Relaxed point defects in CdIn2SiAs4 (I-42m)

Each is one defect in a periodic cell, named by the atoms that it adds and removes. Nearby atoms may have rearranged, and its site needn't be the most stable one. Unless it was free, the lattice is the bulk crystal's, which may come from another functional.

V in place of one In atom (As24Cd6In11Si6V, charge -2, atomic moments summing to 2.9 μB), relaxed in r2SCAN+rVV10:
48
Lattice="2.9946 -8.9839 -5.7645 2.9946 8.9839 -5.7645 8.9839 -2.9946 5.7645" pbc="T T T"
In 5.982 -2.962 -8.649
In 8.893 0.086 -8.601
As 7.197 1.49 -7.174
As 4.751 4.514 -7.183
As 7.386 -4.612 -7.147
As 4.603 -1.383 -7.065
As 10.584 -1.347 -7.148
Si 5.997 -5.949 -5.786
Cd 9.001 -2.99 -5.782
Si 6.028 0.016 -5.765
Si 11.991 -0.043 -5.763
Cd 8.928 2.944 -5.811
Cd 3.067 3.021 -5.805
Si 5.945 5.981 -5.766
Cd 3.031 -3.067 -5.708
Cd 14.915 -2.921 -5.694
As 10.613 1.373 -4.459
As 7.344 -7.367 -4.446
As 4.625 -4.701 -4.362
As 10.603 -4.622 -4.425
As 7.382 -1.385 -4.425
As 4.614 1.345 -4.42
As 7.369 4.625 -4.446
As 4.602 7.402 -4.429
As 13.375 -1.282 -4.326
V 3.01 -5.959 -2.962
In 8.971 -6.005 -2.89
In 5.989 -3.02 -2.904
In 12.005 -2.984 -2.893
In 2.987 -0.017 -2.871
In 9.021 -0.019 -2.894
In 6.011 2.984 -2.909
In 8.975 5.979 -2.879
In 12.011 2.918 -2.826
As 7.629 1.607 -1.353
As 10.355 -7.619 -1.341
As 7.607 -4.386 -1.33
As 4.369 -1.646 -1.34
As 10.374 -1.636 -1.317
As 1.621 1.619 -1.336
As 10.374 4.37 -1.331
Si 8.997 -3.017 0.015
Cd 5.983 -0.013 -0.009
Si 8.983 2.999 0.003
As 7.616 -1.635 1.341
As 10.37 1.618 1.317
As 10.353 -4.406 1.356
In 8.995 0.005 2.877

V in place of one In atom (As24Cd6In11Si6V, charge -4), loosely relaxed in r2SCAN+rVV10:
48
Lattice="2.9946 -8.9839 -5.7645 2.9946 8.9839 -5.7645 8.9839 -2.9946 5.7645" pbc="T T T"
Cd 5.951 0.079 -11.419
In 5.989 -2.939 -8.642
In 8.847 0.106 -8.565
As 7.107 1.631 -7.321
As 4.85 4.366 -7.303
As 10.568 -1.325 -7.155
As 7.404 -4.607 -7.146
As 4.624 -1.355 -7.04
Si 6.004 -5.945 -5.776
Si 11.982 -0.025 -5.772
Si 6.084 0.085 -5.776
Cd 8.896 2.891 -5.827
Cd 3.102 3.046 -5.817
Si 5.914 5.93 -5.796
Cd 3.021 -3.021 -5.671
Cd 9.025 -2.984 -5.747
As 10.611 1.384 -4.471
As 7.38 4.609 -4.46
As 7.33 -7.386 -4.447
As 10.608 -4.625 -4.395
As 7.368 -1.403 -4.428
As 4.593 1.336 -4.425
As 4.614 7.39 -4.437
As 4.577 -4.712 -4.325
As 13.387 -1.255 -4.301
V 2.998 -5.966 -3.079
In 8.967 -6.031 -2.89
In 5.996 -3.047 -2.879
In 12.004 -2.968 -2.865
In 2.99 -0.03 -2.859
In 9.022 -0.03 -2.918
In 6.006 2.978 -2.929
In 8.951 5.981 -2.865
In 12.022 2.878 -2.753
As 7.635 1.616 -1.36
As 10.381 -7.611 -1.336
As 7.615 -4.422 -1.301
As 4.363 -1.671 -1.328
As 10.361 -1.625 -1.295
As 1.62 1.619 -1.334
As 10.364 4.401 -1.316
Si 8.998 -3.033 0.032
Cd 5.985 -0.012 0
Si 8.985 3.012 0.006
As 7.614 -1.643 1.349
As 10.4 1.624 1.299
As 10.324 -4.407 1.396
In 9.008 0.012 2.86

V in place of one In atom (As24Cd6In11Si6V, charge -3, atomic moments summing to 3.4 μB), relaxed in r2SCAN+rVV10:
48
Lattice="2.9946 -8.9839 -5.7645 2.9946 8.9839 -5.7645 8.9839 -2.9946 5.7645" pbc="T T T"
In 5.99 -2.961 -8.663
In 8.893 0.059 -8.57
As 7.387 -4.612 -7.153
As 7.231 1.487 -7.16
As 4.695 4.557 -7.155
As 4.621 -1.367 -7.077
As 10.603 -1.359 -7.133
Si 6 -5.951 -5.758
Cd 9.014 -3 -5.786
Si 6.057 0.014 -5.765
Cd 8.954 2.939 -5.79
Cd 3.055 3.013 -5.789
Si 5.92 5.996 -5.761
Cd 3.039 -3.062 -5.738
Cd 14.888 -2.937 -5.738
Si 12.012 -0.052 -5.734
As 7.366 4.636 -4.47
As 7.339 -7.392 -4.425
As 4.542 -4.735 -4.376
As 10.614 -4.619 -4.414
As 7.377 -1.418 -4.417
As 4.626 1.34 -4.433
As 10.626 1.369 -4.438
As 4.586 7.43 -4.435
As 13.473 -1.243 -4.328
In 8.967 -6.006 -2.894
V 2.997 -5.925 -2.865
In 5.939 -3.065 -2.928
In 12.061 -2.95 -2.934
In 2.994 -0.013 -2.88
In 9.01 -0.028 -2.897
In 6.011 2.998 -2.923
In 8.963 5.989 -2.895
In 12.007 2.942 -2.833
As 7.607 1.599 -1.356
As 10.347 -7.616 -1.339
As 7.602 -4.381 -1.336
As 4.363 -1.654 -1.344
As 10.389 -1.641 -1.339
As 1.632 1.619 -1.337
As 10.33 4.36 -1.348
Si 9.012 -3.015 -0.001
Cd 5.973 -0.024 0.009
Si 8.962 2.992 0.002
As 10.366 -4.408 1.338
As 7.636 -1.635 1.336
As 10.361 1.62 1.316
In 8.995 0.012 2.891

V in place of one In atom (As24Cd6In11Si6V, charge -1, atomic moments summing to 2.4 μB), loosely relaxed in r2SCAN+rVV10:
48
Lattice="2.9946 -8.9839 -5.7645 2.9946 8.9839 -5.7645 8.9839 -2.9946 5.7645" pbc="T T T"
Cd 5.954 0.073 -11.455
In 5.987 -2.982 -8.654
In 8.926 0.058 -8.612
As 7.201 1.468 -7.214
As 4.773 4.547 -7.218
As 7.369 -4.616 -7.121
As 4.598 -1.427 -7.056
As 10.581 -1.363 -7.132
Cd 8.989 -2.999 -5.775
Si 6.003 0.012 -5.785
Si 11.959 -0.021 -5.757
Cd 3.078 3.025 -5.847
Cd 8.913 2.962 -5.846
Si 6.006 -5.971 -5.749
Cd 3.024 -3.088 -5.667
As 10.595 1.403 -4.46
As 7.369 -7.38 -4.43
As 10.593 -4.646 -4.43
As 7.384 -1.353 -4.442
As 4.61 1.358 -4.43
As 7.363 4.622 -4.439
As 4.611 7.385 -4.426
As 4.648 -4.704 -4.293
As 13.297 -1.333 -4.321
V 2.962 -5.997 -3
In 8.976 -6.008 -2.871
In 11.973 -3.055 -2.863
In 6.004 -2.968 -2.896
In 2.986 -0.006 -2.876
In 9.017 -0.001 -2.899
In 5.994 2.989 -2.899
In 8.98 5.982 -2.881
In 12.004 2.951 -2.838
As 7.634 1.624 -1.36
As 10.361 -7.628 -1.328
As 7.609 -4.366 -1.343
As 4.379 -1.614 -1.336
As 10.372 -1.631 -1.336
As 1.629 1.626 -1.327
As 10.383 4.389 -1.318
Si 2.979 -2.987 -0.01
Si 8.997 -3.005 0.009
Cd 6.011 0 -0.011
Si 9 2.997 -0.001
As 7.623 -1.63 1.344
As 10.386 1.605 1.306
As 10.355 -4.39 1.35
In 9.004 0.004 2.879

V in place of one In atom (As24Cd6In11Si6V, charge +1, atomic moments summing to 1.1 μB), relaxed in r2SCAN+rVV10:
48
Lattice="2.9946 -8.9839 -5.7645 2.9946 8.9839 -5.7645 8.9839 -2.9946 5.7645" pbc="T T T"
Cd 5.992 0.063 -11.452
In 5.997 -3.005 -8.64
V 5.986 2.991 -8.618
As 7.193 1.393 -7.23
As 4.773 4.591 -7.238
As 7.341 -4.626 -7.078
As 4.599 -1.442 -7.053
As 10.616 -1.386 -7.084
Si 5.984 -6.029 -5.756
Cd 8.976 -3.006 -5.769
Si 5.951 -0.009 -5.751
Cd 3.06 2.995 -5.849
Cd 2.971 -3.079 -5.705
As 10.546 1.376 -4.469
As 7.398 -7.358 -4.428
As 10.653 -4.599 -4.448
As 7.332 -1.392 -4.439
As 4.604 1.379 -4.412
As 7.366 4.606 -4.42
As 4.622 7.367 -4.403
As 4.535 -4.794 -4.303
As 13.41 -1.215 -4.279
In 6.029 -8.96 -2.883
In 9.013 -5.952 -2.898
In 5.921 -2.982 -2.881
In 2.96 -0.008 -2.899
In 8.969 -0.028 -2.894
In 5.982 2.996 -2.862
In 11.932 2.97 -2.895
In 12.023 -3.032 -2.85
As 10.367 -7.622 -1.375
As 7.597 -4.36 -1.38
As 10.369 -1.634 -1.362
As 7.643 1.635 -1.357
As 4.361 -1.582 -1.327
As 1.605 1.61 -1.343
As 10.402 4.405 -1.298
Cd 5.926 -5.986 -0.094
Si 8.992 -8.956 0
Si 3.015 -2.978 0.012
Si 8.983 -3.001 -0.018
Cd 6.036 0.013 -0.012
Si 9.022 2.997 -0.003
As 10.336 -4.396 1.332
As 7.626 -1.625 1.328
As 10.415 1.608 1.292
In 9.021 0.005 2.847
In 6.013 -2.998 2.877

Co in place of one Si atom (As24Cd6CoIn12Si5, charge -1, atomic moments summing to 1.8 μB), loosely relaxed in r2SCAN+rVV10:
48
Lattice="2.9946 -8.9839 -5.7645 2.9946 8.9839 -5.7645 8.9839 -2.9946 5.7645" pbc="T T T"
Cd 5.974 -0.004 -11.474
In 5.918 -2.96 -8.644
As 7.339 -4.578 -7.115
As 10.585 -1.365 -7.121
As 4.645 -1.329 -7.07
As 7.35 1.329 -7.093
As 4.635 4.576 -7.098
Si 5.991 -5.963 -5.77
Co 5.998 0.01 -5.776
Si 11.973 -0.009 -5.764
Cd 8.919 -2.927 -5.748
Cd 3.068 2.934 -5.714
Si 5.983 5.977 -5.742
As 7.387 -7.363 -4.483
As 10.586 -4.605 -4.467
As 4.619 -4.583 -4.447
As 13.334 -1.362 -4.39
As 7.293 -1.283 -4.397
As 4.685 1.275 -4.381
As 10.598 1.368 -4.437
As 7.358 4.579 -4.431
As 4.624 7.353 -4.398
In 5.987 -8.915 -2.897
In 3.067 -6.006 -2.884
In 8.983 -5.989 -2.913
In 11.987 -3.059 -2.874
In 6.015 -2.975 -2.881
In 2.985 0.028 -2.859
In 9.008 -0.043 -2.88
In 5.947 2.983 -2.871
In 11.984 2.962 -2.873
In 8.959 5.964 -2.881
As 10.34 -7.616 -1.353
As 7.634 1.622 -1.366
As 7.629 -4.375 -1.344
As 4.346 -1.645 -1.34
As 10.396 -1.647 -1.311
As 1.592 1.626 -1.312
As 10.371 4.364 -1.336
Cd 5.973 -6.016 -0.076
Cd 11.984 -5.966 -0.085
Cd 6.011 -0.024 -0.058
Si 8.999 -3.009 0.019
Si 8.985 2.986 -0.014
As 7.601 -1.642 1.342
As 10.36 1.595 1.32
As 10.368 -4.391 1.355
In 8.975 -0.008 2.881

Co in place of one Si atom (As24Cd6CoIn12Si5, charge +1), relaxed in r2SCAN+rVV10:
48
Lattice="2.9946 -8.9839 -5.7645 2.9946 8.9839 -5.7645 8.9839 -2.9946 5.7645" pbc="T T T"
In 5.982 -2.973 -8.639
As 7.362 -4.597 -7.098
As 10.598 -1.378 -7.116
As 7.268 1.283 -7.066
As 4.611 4.602 -7.122
As 4.725 -1.278 -7.013
Si 6.004 -6 -5.772
Cd 3.01 -2.995 -5.769
Cd 8.989 -2.982 -5.755
Cd 3.002 3.002 -5.755
Co 6.006 0.022 -5.734
As 7.289 -1.318 -4.47
As 4.667 1.328 -4.477
As 10.597 1.361 -4.46
As 7.351 4.6 -4.461
As 7.373 -7.374 -4.433
As 4.631 -4.629 -4.432
As 10.624 -4.615 -4.414
As 13.356 -1.395 -4.428
As 4.623 7.364 -4.421
In 5.989 -8.969 -2.882
In 2.991 -5.997 -2.895
In 8.991 -5.993 -2.896
In 5.99 -2.985 -2.895
In 11.999 -3.01 -2.854
In 2.989 0.015 -2.912
In 8.989 -0.014 -2.914
In 5.98 2.993 -2.902
In 8.973 5.966 -2.903
As 7.611 -4.373 -1.367
As 4.356 -1.61 -1.367
As 1.623 1.623 -1.36
As 7.618 1.62 -1.361
As 10.368 4.374 -1.352
As 10.362 -7.614 -1.35
As 10.368 -1.627 -1.329
Si 8.992 -8.993 -0.01
Cd 5.974 -6.004 -0.036
Si 2.989 -2.994 -0.019
Si 8.972 -2.992 -0.003
Cd 0.02 -0.003 -0.004
Cd 5.996 -0.01 -0.033
Si 8.994 2.995 -0.025
As 10.359 -4.372 1.315
As 7.597 -1.625 1.333
As 10.356 1.629 1.352
In 8.972 -5.997 2.862
In 8.976 -0.009 2.874

Co in place of one Si atom (As24Cd6CoIn12Si5, charge +3), relaxed in r2SCAN+rVV10:
48
Lattice="2.9946 -8.9839 -5.7645 2.9946 8.9839 -5.7645 8.9839 -2.9946 5.7645" pbc="T T T"
In 5.99 -2.958 -8.64
As 7.363 -4.596 -7.116
As 10.588 -1.385 -7.1
As 7.285 1.288 -7.057
As 4.643 4.593 -7.098
As 4.727 -1.303 -6.96
Si 5.985 -5.989 -5.819
Si 11.976 -0.024 -5.754
Cd 8.99 2.973 -5.774
Cd 8.984 -2.986 -5.75
Co 6.028 0.011 -5.746
Cd 2.997 3.02 -5.737
Si 5.977 5.991 -5.742
As 7.309 -1.32 -4.453
As 4.701 1.278 -4.494
As 7.375 4.594 -4.45
As 7.33 -7.353 -4.44
As 4.644 -4.628 -4.434
As 10.615 -4.612 -4.394
As 13.358 -1.413 -4.407
As 10.599 1.355 -4.436
As 4.615 7.378 -4.418
In 5.992 -8.976 -2.874
In 3.004 -6.006 -2.906
In 8.983 -6.003 -2.906
In 6.006 -2.97 -2.887
In 2.979 0.008 -2.913
In 9.007 -0.032 -2.88
In 5.972 3.002 -2.916
In 11.947 2.959 -2.852
In 8.96 5.987 -2.897
In 12.003 -3.02 -2.835
As 7.61 -4.386 -1.367
As 1.608 1.624 -1.388
As 10.374 4.401 -1.35
As 10.341 -7.643 -1.349
As 4.355 -1.616 -1.329
As 10.381 -1.648 -1.276
As 7.617 1.612 -1.347
Cd 11.946 -6.017 0.007
Si 8.967 -3.03 0.012
Cd 0.023 0.016 -0.003
Cd 5.986 0.02 -0.006
Si 8.977 3.04 -0.043
As 10.338 -4.404 1.35
As 7.592 -1.637 1.312
As 10.339 1.662 1.332
In 8.968 0.006 2.841

Co in place of one Si atom (As24Cd6CoIn12Si5, charge -3, atomic moments summing to 1.8 μB), loosely relaxed in r2SCAN+rVV10:
48
Lattice="2.9946 -8.9839 -5.7645 2.9946 8.9839 -5.7645 8.9839 -2.9946 5.7645" pbc="T T T"
Cd 5.963 -0.016 -11.453
In 5.897 -2.977 -8.628
As 7.334 -4.579 -7.096
As 4.587 -1.382 -7.095
As 10.568 -1.392 -7.103
As 7.372 1.379 -7.07
As 4.632 4.593 -7.079
Co 5.98 -0.02 -5.89
Si 5.971 -5.949 -5.759
Cd 8.891 -2.937 -5.659
Si 11.953 -0.03 -5.749
Si 5.997 5.997 -5.741
Cd 3.093 2.93 -5.632
As 7.386 -7.364 -4.494
As 10.591 -4.613 -4.478
As 7.279 -1.27 -4.471
As 4.724 1.273 -4.461
As 4.622 -4.552 -4.435
As 13.335 -1.353 -4.366
As 10.586 1.347 -4.413
As 7.352 4.582 -4.417
As 4.632 7.355 -4.372
In 5.983 -8.885 -2.859
In 3.098 -5.987 -2.853
In 8.983 -5.986 -2.917
In 11.971 -3.064 -2.853
In 6.095 -2.945 -2.91
In 8.969 -0.128 -2.899
In 3.044 0.1 -2.894
In 5.878 2.964 -2.896
In 11.997 2.955 -2.872
In 8.959 5.975 -2.88
As 10.312 -7.645 -1.357
As 4.355 -1.648 -1.371
As 7.641 1.633 -1.417
As 7.655 -4.371 -1.325
As 10.415 -1.619 -1.287
As 1.587 1.618 -1.294
As 10.365 4.356 -1.337
Cd 5.996 -5.997 -0.07
Cd 11.945 -5.987 -0.101
Cd 6.022 -0.014 -0.101
Si 9.035 -3.008 0.019
Si 8.969 2.971 -0.015
As 7.61 -1.641 1.33
As 10.35 1.59 1.303
As 10.387 -4.372 1.382
In 8.982 -0.009 2.884

Co in place of one Si atom (As24Cd6CoIn12Si5, charge -2, atomic moments summing to 2.5 μB), loosely relaxed in r2SCAN+rVV10:
48
Lattice="2.9946 -8.9839 -5.7645 2.9946 8.9839 -5.7645 8.9839 -2.9946 5.7645" pbc="T T T"
Cd 5.969 -0.014 -11.464
In 5.915 -2.966 -8.634
As 7.34 -4.579 -7.1
As 10.588 -1.37 -7.121
As 4.647 -1.333 -7.088
As 7.339 1.347 -7.102
As 4.63 4.594 -7.104
Si 5.984 -5.961 -5.765
Si 11.969 -0.011 -5.758
Cd 8.956 2.954 -5.828
Si 5.991 5.989 -5.756
Cd 8.947 -2.961 -5.711
Co 6.002 0.004 -5.75
Cd 3.045 2.967 -5.689
As 7.383 -7.369 -4.485
As 10.6 -4.619 -4.458
As 4.62 -4.576 -4.443
As 7.349 -1.35 -4.422
As 13.333 -1.359 -4.39
As 4.639 1.344 -4.417
As 10.591 1.356 -4.423
As 7.352 4.587 -4.429
As 4.631 7.35 -4.396
In 5.978 -8.909 -2.879
In 3.069 -5.996 -2.878
In 8.976 -5.99 -2.91
In 11.991 -3.058 -2.859
In 6.059 -2.983 -2.891
In 8.995 -0.091 -2.886
In 3.003 0.064 -2.88
In 5.91 2.986 -2.883
In 11.987 2.966 -2.879
In 8.96 5.972 -2.884
As 10.337 -7.619 -1.352
As 4.355 -1.642 -1.37
As 7.634 1.626 -1.398
As 7.629 -4.392 -1.317
As 10.399 -1.641 -1.301
As 1.588 1.62 -1.302
As 10.363 4.359 -1.339
Cd 11.993 -5.959 -0.097
Cd 6.015 -0.017 -0.08
Si 9.009 -3.012 0.018
Si 8.974 2.977 -0.014
As 7.604 -1.64 1.334
As 10.346 1.604 1.319
As 10.376 -4.382 1.36
In 8.976 -0.01 2.884

Co in place of one Si atom (As24Cd6CoIn12Si5, atomic moments summing to 1 μB), loosely relaxed in r2SCAN+rVV10:
48
Lattice="2.9946 -8.9839 -5.7645 2.9946 8.9839 -5.7645 8.9839 -2.9946 5.7645" pbc="T T T"
Cd 5.999 -0.006 -11.5
In 5.942 -2.992 -8.617
In 8.97 0.027 -8.594
In 6.021 2.968 -8.608
As 7.352 -4.621 -7.1
As 10.595 -1.39 -7.086
As 4.63 4.607 -7.094
As 4.652 -1.355 -7.011
As 7.351 1.354 -6.997
Si 5.995 -6.012 -5.762
Co 5.996 -0.006 -5.787
Cd 8.957 -2.991 -5.744
Si 11.981 -0.029 -5.738
Cd 3.038 2.973 -5.738
Si 5.989 5.996 -5.741
As 7.305 -1.292 -4.46
As 4.702 1.311 -4.462
As 7.365 -7.392 -4.427
As 4.619 -4.633 -4.431
As 10.607 -4.633 -4.428
As 13.355 -1.4 -4.376
As 10.612 1.375 -4.437
As 7.37 4.608 -4.43
As 4.615 7.361 -4.378
In 8.988 -6.012 -2.895
In 5.998 -2.977 -2.914
In 3.008 0.009 -2.917
In 8.998 -0.022 -2.907
In 5.984 2.98 -2.896
In 11.985 2.981 -2.877
In 8.977 5.975 -2.878
In 11.985 -3.062 -2.838
As 7.636 -4.351 -1.376
As 4.356 -1.627 -1.357
As 1.621 1.604 -1.353
As 7.624 1.61 -1.355
As 10.34 -7.651 -1.344
As 10.384 -1.627 -1.325
As 10.372 4.369 -1.337
Cd 11.967 -6.025 -0.055
Cd 6.018 -5.964 -0.047
Si 8.995 -2.993 0.004
Cd 5.995 -0.019 -0.032
Si 8.993 2.983 -0.019
As 10.369 -4.391 1.32
As 7.605 -1.635 1.337
As 10.36 1.603 1.338
In 8.98 -0.017 2.877

Co in place of one Si atom (As24Cd6CoIn12Si5, charge +2, atomic moments summing to 0.7 μB), relaxed in r2SCAN+rVV10:
48
Lattice="2.9946 -8.9839 -5.7645 2.9946 8.9839 -5.7645 8.9839 -2.9946 5.7645" pbc="T T T"
In 5.981 -2.967 -8.64
As 7.362 -4.595 -7.107
As 10.593 -1.381 -7.113
As 7.275 1.288 -7.069
As 4.626 4.599 -7.116
As 4.722 -1.285 -6.992
Si 5.996 -5.995 -5.795
Cd 8.99 -2.984 -5.754
Si 11.982 -0.014 -5.771
Cd 3.002 3.01 -5.751
Si 5.978 5.991 -5.769
Co 6.017 0.019 -5.747
As 7.301 -1.316 -4.468
As 4.687 1.304 -4.484
As 10.599 1.362 -4.456
As 7.361 4.598 -4.458
As 7.354 -7.365 -4.439
As 4.636 -4.625 -4.44
As 10.618 -4.612 -4.408
As 13.355 -1.402 -4.421
As 4.619 7.368 -4.419
In 5.992 -8.972 -2.881
In 2.997 -5.997 -2.908
In 8.989 -5.997 -2.904
In 6.002 -2.979 -2.9
In 2.988 0.013 -2.913
In 8.998 -0.017 -2.906
In 5.974 3.003 -2.908
In 11.958 2.976 -2.882
In 8.965 5.979 -2.905
In 11.997 -3.012 -2.849
As 10.353 -7.627 -1.356
As 7.613 -4.378 -1.375
As 1.617 1.621 -1.371
As 7.618 1.614 -1.355
As 10.372 4.389 -1.354
As 4.363 -1.616 -1.349
As 10.377 -1.631 -1.312
Cd 5.985 -6.001 -0.03
Cd 11.968 -6.003 -0.002
Si 8.974 -3.007 -0.008
Cd 0.021 0.005 -0.002
Cd 5.991 0.007 -0.018
Si 8.986 3.018 -0.034
As 10.349 -4.382 1.329
As 7.6 -1.634 1.319
As 10.352 1.64 1.338
In 8.974 -0.001 2.856
